Relaxed surfaces of MgZn2N2 (P-3m1)

Miller indices refer to the conventional cell with roughly a = 3.3 Å, c = 5.8 Å. A slab's termination, or an adsorbate's site, needn't be the most stable one. Unless it was free, the lattice is the bulk crystal's, which may come from another functional.

A (0001) slab (3 Mg, 6 N and 6 Zn atoms), relaxed in r2SCAN:
15
Lattice="3.3091 0 0 -1.6545 2.8658 0 0 0 29.7619" pbc="T T F"
Zn 1.655 0.955 7.216
N 0 1.911 7.789
Mg 0 0 9.151
N 1.655 0.955 10.493
Zn 0 1.911 11.144
Zn 1.655 0.955 12.888
N 0 1.911 13.542
Mg 0 0 14.881
N 1.655 0.955 16.22
Zn 0 1.911 16.873
Zn 1.655 0.955 18.618
N 0 1.911 19.269
Mg 0 0 20.611
N 1.655 0.955 21.973
Zn 0 1.911 22.546
